Relaxed structures from a DFT study of InMe3 adsorbed on Si(111), with one H on each top Si atom

They can include metastable forms and reference structures, such as a clean host or a free molecule. Learned potentials proposed many of the starting structures, and made any amorphous part.

A slab (C3H27InSi54), relaxed in r2SCAN+rVV10 with the first 27 atoms held:
85
Lattice="11.531 0 0 -5.7655 9.9862 0 0 0 31" pbc="T T F"
H 1.922 1.11 5
H 5.766 1.11 5
H 9.609 1.11 5
H 0 4.438 5
H 3.844 4.438 5
H 7.687 4.438 5
H -1.922 7.767 5
H 1.922 7.767 5
H 5.766 7.767 5
Si 1.922 1.11 6.496
Si 5.766 1.11 6.496
Si 9.609 1.11 6.496
Si 0 4.438 6.496
Si 3.844 4.438 6.496
Si 7.687 4.438 6.496
Si -1.922 7.767 6.496
Si 1.922 7.767 6.496
Si 5.766 7.767 6.496
Si 0 0 7.28
Si 3.844 0 7.28
Si 7.687 0 7.28
Si -1.922 3.329 7.28
Si 1.922 3.329 7.28
Si 5.766 3.329 7.28
Si -3.844 6.657 7.28
Si 0 6.657 7.28
Si 3.844 6.657 7.28
Si 0.001 -0.001 9.63
Si 3.844 0 9.631
Si 7.688 0 9.628
Si 1.922 3.328 9.63
Si 5.766 3.33 9.629
Si 9.608 3.328 9.629
Si -3.842 6.656 9.629
Si 0 6.657 9.628
Si 3.844 6.657 9.628
Si -0.001 2.219 10.418
Si 3.845 2.22 10.418
Si 7.686 2.219 10.416
Si -1.921 5.546 10.416
Si 1.922 5.548 10.414
Si 5.767 5.549 10.416
Si -3.842 8.874 10.418
Si 0.002 8.876 10.414
Si 3.844 8.875 10.414
Si -0.012 2.223 12.772
Si 3.854 2.227 12.772
Si 7.685 2.22 12.766
Si -1.921 5.544 12.767
Si 1.923 5.548 12.764
Si 5.769 5.548 12.767
Si -3.84 8.863 12.773
Si 0.002 8.875 12.763
Si 3.843 8.875 12.763
Si 1.923 1.109 13.488
Si 5.769 1.104 13.534
Si 9.601 1.104 13.531
Si 0.004 4.441 13.534
Si 3.845 4.447 13.532
Si 7.688 4.437 13.535
Si -1.912 7.761 13.532
Si 1.923 7.766 13.529
Si 5.761 7.766 13.534
H 1.922 1.111 14.996
H 5.773 1.097 15.029
H 9.589 1.099 15.024
H 0.009 4.447 15.029
H 7.689 4.436 15.03
H 3.848 4.459 15.025
H -1.901 7.753 15.025
H 1.924 7.766 15.024
H 5.753 7.766 15.029
H 4.208 2.456 16.648
H -3.832 8.413 16.628
H -0.426 2.423 16.656
H 10.677 0.822 17.29
In 1.902 1.097 17.306
H 3.038 3.623 17.293
H -2.247 8.833 17.305
C -0.191 1.677 17.417
C 3.449 2.622 17.415
C -3.322 8.98 17.408
H -0.388 2.127 18.393
H 3.943 2.566 18.387
H -3.637 8.574 18.372

A slab (C3H27InSi54), relaxed in r2SCAN+rVV10 with the first 27 atoms held:
85
Lattice="11.531 0 0 -5.7655 9.9862 0 0 0 31" pbc="T T F"
H 1.922 1.11 5
H 5.766 1.11 5
H 9.609 1.11 5
H 0 4.438 5
H 3.844 4.438 5
H 7.687 4.438 5
H -1.922 7.767 5
H 1.922 7.767 5
H 5.766 7.767 5
Si 1.922 1.11 6.496
Si 5.766 1.11 6.496
Si 9.609 1.11 6.496
Si 0 4.438 6.496
Si 3.844 4.438 6.496
Si 7.687 4.438 6.496
Si -1.922 7.767 6.496
Si 1.922 7.767 6.496
Si 5.766 7.767 6.496
Si 0 0 7.28
Si 3.844 0 7.28
Si 7.687 0 7.28
Si -1.922 3.329 7.28
Si 1.922 3.329 7.28
Si 5.766 3.329 7.28
Si -3.844 6.657 7.28
Si 0 6.657 7.28
Si 3.844 6.657 7.28
Si 7.686 -0.001 9.63
Si -1.921 3.329 9.63
Si 1.923 3.328 9.627
Si 5.766 3.33 9.627
Si -3.843 6.657 9.629
Si 0 6.657 9.629
Si 3.843 6.656 9.627
Si -5.764 9.985 9.63
Si -1.921 9.985 9.629
Si 0.002 2.218 10.415
Si 3.846 2.218 10.413
Si 7.688 2.219 10.415
Si -1.921 5.548 10.42
Si 1.922 5.545 10.412
Si 5.765 5.549 10.413
Si -3.842 8.875 10.42
Si 0 8.876 10.42
Si 3.844 8.875 10.415
Si 0.013 2.222 12.768
Si 3.848 2.22 12.762
Si 7.678 2.227 12.768
Si -1.921 5.548 12.772
Si 1.923 5.543 12.762
Si 5.763 5.549 12.762
Si -3.841 8.875 12.772
Si 0 8.874 12.772
Si 3.842 8.862 12.768
Si 1.933 1.108 13.531
Si 5.765 1.108 13.534
Si 9.61 1.108 13.484
Si 0.002 4.439 13.534
Si 3.845 4.437 13.528
Si 7.684 4.445 13.531
Si -1.92 7.766 13.538
Si 1.919 7.757 13.531
Si 5.769 7.764 13.534
H 1.947 1.118 15.024
H 5.764 1.119 15.029
H 9.609 1.108 14.991
H 0.013 4.434 15.029
H 3.845 4.437 15.023
H 7.669 4.452 15.024
H 1.92 7.74 15.023
H -1.92 7.765 15.033
H 5.76 7.755 15.029
H -1.981 3.784 16.693
H 1.539 9.678 16.681
H -5.337 9.785 16.667
H 0.823 1.428 17.247
H 7.933 3.299 17.238
In 9.603 1.091 17.294
H 2.761 8.525 17.253
C 0.179 0.563 17.405
C 9.001 3.177 17.414
C 2.331 9.514 17.413
H 0.392 0.15 18.393
H 9.232 3.558 18.411
H 1.873 9.534 18.404

A slab (C3H27InSi54), relaxed in r2SCAN+rVV10 with the first 27 atoms held:
85
Lattice="11.531 0 0 -5.7655 9.9862 0 0 0 31" pbc="T T F"
H 1.922 1.11 5
H 5.766 1.11 5
H 9.609 1.11 5
H 0 4.438 5
H 3.844 4.438 5
H 7.687 4.438 5
H -1.922 7.767 5
H 1.922 7.767 5
H 5.766 7.767 5
Si 1.922 1.11 6.496
Si 5.766 1.11 6.496
Si 9.609 1.11 6.496
Si 0 4.438 6.496
Si 3.844 4.438 6.496
Si 7.687 4.438 6.496
Si -1.922 7.767 6.496
Si 1.922 7.767 6.496
Si 5.766 7.767 6.496
Si 0 0 7.28
Si 3.844 0 7.28
Si 7.687 0 7.28
Si -1.922 3.329 7.28
Si 1.922 3.329 7.28
Si 5.766 3.329 7.28
Si -3.844 6.657 7.28
Si 0 6.657 7.28
Si 3.844 6.657 7.28
Si 0.001 0.001 9.63
Si 7.688 0.002 9.628
Si -1.921 3.329 9.629
Si 1.922 3.329 9.629
Si 5.764 3.328 9.628
Si -3.843 6.656 9.63
Si 0 6.657 9.629
Si 3.843 6.657 9.63
Si -1.92 9.984 9.628
Si 0.001 2.219 10.418
Si 3.843 2.216 10.413
Si 7.687 2.221 10.414
Si -1.921 5.547 10.418
Si 1.922 5.547 10.418
Si 5.766 5.547 10.417
Si -3.842 8.876 10.416
Si 0.004 8.876 10.413
Si 3.844 8.877 10.416
Si 0.001 2.22 12.77
Si 3.844 2.214 12.763
Si 7.685 2.222 12.763
Si -1.919 5.547 12.77
Si 1.922 5.546 12.77
Si 5.763 5.535 12.77
Si -3.83 8.879 12.77
Si 0.006 8.878 12.763
Si 3.835 8.885 12.77
Si 1.923 1.11 13.535
Si 5.767 1.109 13.529
Si 9.606 1.118 13.531
Si 0.002 4.437 13.536
Si 3.839 4.429 13.53
Si 7.691 4.438 13.536
Si -1.91 7.765 13.53
Si 1.922 7.764 13.535
Si 5.767 7.766 13.491
H 1.93 1.107 15.031
H 5.767 1.109 15.024
H 9.595 1.128 15.024
H 0.003 4.437 15.031
H 3.836 4.413 15.023
H 7.685 4.434 15.031
H -1.893 7.771 15.022
H 1.921 7.771 15.03
H 5.767 7.765 14.999
H -0.171 0.476 16.796
H 3.535 6.251 16.802
H -3.311 6.572 16.792
H 4.88 5.15 17.166
H -3.034 8.287 17.159
H 3.973 9.848 17.181
In 5.786 7.76 17.326
C 4.401 6.089 17.445
C -3.605 7.401 17.437
C 5.029 9.795 17.447
H 10.909 0.17 18.472
H 4.04 5.997 18.472
H -3.342 7.132 18.463

A slab (C3H27InSi54), relaxed in r2SCAN+rVV10 with the first 27 atoms held:
85
Lattice="11.531 0 0 -5.7655 9.9862 0 0 0 31" pbc="T T F"
H 1.922 1.11 5
H 5.766 1.11 5
H 9.609 1.11 5
H 0 4.438 5
H 3.844 4.438 5
H 7.687 4.438 5
H -1.922 7.767 5
H 1.922 7.767 5
H 5.766 7.767 5
Si 1.922 1.11 6.496
Si 5.766 1.11 6.496
Si 9.609 1.11 6.496
Si 0 4.438 6.496
Si 3.844 4.438 6.496
Si 7.687 4.438 6.496
Si -1.922 7.767 6.496
Si 1.922 7.767 6.496
Si 5.766 7.767 6.496
Si 0 0 7.28
Si 3.844 0 7.28
Si 7.687 0 7.28
Si -1.922 3.329 7.28
Si 1.922 3.329 7.28
Si 5.766 3.329 7.28
Si -3.844 6.657 7.28
Si 0 6.657 7.28
Si 3.844 6.657 7.28
Si 0.001 0.001 9.628
Si 3.843 0.001 9.629
Si -1.922 3.328 9.628
Si 1.922 3.328 9.629
Si 5.764 3.327 9.628
Si -3.844 6.657 9.628
Si 0 6.657 9.63
Si 3.843 6.657 9.63
Si 1.922 9.985 9.631
Si 0.001 2.219 10.417
Si 3.844 2.219 10.418
Si 7.687 2.219 10.413
Si -1.922 5.546 10.411
Si 1.922 5.546 10.418
Si 5.766 5.546 10.412
Si -3.843 8.876 10.415
Si -0.002 8.877 10.418
Si 3.847 8.877 10.417
Si 0.001 2.217 12.768
Si 3.842 2.218 12.77
Si 7.687 2.219 12.761
Si -1.924 5.545 12.759
Si 1.922 5.534 12.773
Si 5.766 5.543 12.76
Si -3.843 8.878 12.765
Si -0.011 8.883 12.773
Si 3.858 8.883 12.772
Si 1.922 1.108 13.536
Si 5.768 1.117 13.534
Si 9.608 1.117 13.534
Si -0.009 4.435 13.53
Si 3.851 4.435 13.536
Si 7.688 4.436 13.526
Si -1.928 7.759 13.53
Si 1.925 7.768 13.484
Si 5.775 7.758 13.529
H 1.921 1.106 15.031
H 5.774 1.128 15.028
H 9.601 1.131 15.027
H -0.027 4.431 15.024
H 3.859 4.435 15.03
H 7.688 4.437 15.021
H -1.942 7.746 15.024
H 5.79 7.742 15.023
H 1.925 7.767 14.989
H 1.708 5.264 16.442
H -0.332 8.968 16.375
H 4.299 9.03 16.353
In 2.002 7.859 17.297
C 2.054 5.684 17.388
C 0.099 8.91 17.377
C 3.866 8.98 17.353
H 3.063 5.316 17.578
H 9.474 0.014 17.706
H 0.226 9.927 17.75
H -0.612 8.383 18.015
H 4.59 8.485 18.002
H 1.391 5.319 18.175
